Relaxed structures from a DFT study of the reaction Rh(acac)3* → Rh(CH3C(O)CHC(CH2)O)(acac)2* + H* on Rh(111) precovered with 10.2 Si per nm²

They can include metastable forms and reference structures, such as a clean host or a free molecule. Learned potentials proposed many of the starting structures, and made any amorphous part.

A slab (Rh100Si16), relaxed in rev-vdW-DF2 with the first 50 atoms held:
116
Lattice="13.4753 0 0 -6.7377 11.67 0 0 0 30" pbc="T T F"
Rh 0 1.556 6
Rh 2.695 1.556 6
Rh 5.39 1.556 6
Rh 8.085 1.556 6
Rh 10.78 1.556 6
Rh -1.347 3.89 6
Rh 1.348 3.89 6
Rh 4.043 3.89 6
Rh 6.738 3.89 6
Rh 9.433 3.89 6
Rh -2.695 6.224 6
Rh 0 6.224 6
Rh 2.695 6.224 6
Rh 5.39 6.224 6
Rh 8.085 6.224 6
Rh -4.043 8.558 6
Rh -1.347 8.558 6
Rh 1.348 8.558 6
Rh 4.043 8.558 6
Rh 6.738 8.558 6
Rh -5.39 10.892 6
Rh -2.695 10.892 6
Rh 0 10.892 6
Rh 2.695 10.892 6
Rh 5.39 10.892 6
Rh 1.348 0.778 8.2
Rh 4.043 0.778 8.2
Rh 6.738 0.778 8.2
Rh 9.433 0.778 8.2
Rh 12.128 0.778 8.2
Rh 0 3.112 8.2
Rh 2.695 3.112 8.2
Rh 5.39 3.112 8.2
Rh 8.085 3.112 8.2
Rh 10.78 3.112 8.2
Rh -1.347 5.446 8.2
Rh 1.348 5.446 8.2
Rh 4.043 5.446 8.2
Rh 6.738 5.446 8.2
Rh 9.433 5.446 8.2
Rh -2.695 7.78 8.2
Rh 0 7.78 8.2
Rh 2.695 7.78 8.2
Rh 5.39 7.78 8.2
Rh 8.085 7.78 8.2
Rh -4.043 10.114 8.2
Rh -1.347 10.114 8.2
Rh 1.348 10.114 8.2
Rh 4.043 10.114 8.2
Rh 6.738 10.114 8.2
Rh 1.347 2.323 10.349
Rh 4.039 2.33 10.34
Rh 12.127 2.33 10.339
Rh 5.385 0.001 10.36
Rh 10.783 0.002 10.36
Rh 6.74 2.335 10.361
Rh 9.429 2.334 10.361
Rh -0.003 4.671 10.381
Rh 2.698 4.671 10.383
Rh 5.385 4.658 10.36
Rh 8.085 4.672 10.374
Rh 10.784 4.659 10.363
Rh -1.358 7.009 10.369
Rh 1.347 7.011 10.358
Rh 4.05 7.01 10.37
Rh 6.742 7.001 10.36
Rh 9.426 7 10.359
Rh -2.701 9.34 10.363
Rh 0.006 9.343 10.353
Rh 2.686 9.343 10.352
Rh 5.395 9.34 10.365
Rh -5.393 9.355 10.366
Rh -6.733 11.668 10.38
Rh -4.049 11.668 10.38
Rh 1.346 11.668 10.353
Rh 8.078 1.529 12.596
Rh -0.027 1.591 12.597
Rh 2.709 1.589 12.6
Rh 5.362 1.581 12.613
Rh 10.795 1.579 12.618
Rh -1.373 3.887 12.598
Rh 4.055 3.888 12.601
Rh -2.692 6.228 12.645
Rh 0.002 6.222 12.637
Rh 2.679 6.221 12.641
Rh 5.374 6.228 12.629
Rh 8.078 6.241 12.613
Rh -4.03 8.534 12.6
Rh 1.341 8.549 12.643
Rh 6.714 8.531 12.627
Rh -1.363 8.556 12.639
Rh 4.043 8.557 12.637
Rh -2.691 10.891 12.619
Rh 0.006 10.9 12.612
Rh 2.676 10.901 12.612
Rh 5.375 10.89 12.617
Rh 1.341 3.904 12.666
Rh 6.713 3.911 12.659
Rh 9.446 3.911 12.654
Rh -5.397 10.853 12.855
Si 6.74 2.311 14.442
Si 9.412 2.313 14.441
Si 1.342 2.357 14.443
Si 8.086 4.79 14.427
Si -1.388 5.325 14.44
Si 4.075 5.332 14.439
Si 5.454 0.025 14.485
Si 10.709 0.022 14.484
Si 2.876 0.149 14.495
Si 13.284 0.155 14.492
Si 1.338 5.482 14.48
Si -2.706 7.804 14.467
Si 5.361 7.786 14.469
Si 8.102 9.013 14.498
Si -0.043 9.345 14.458
Si 2.728 9.345 14.459
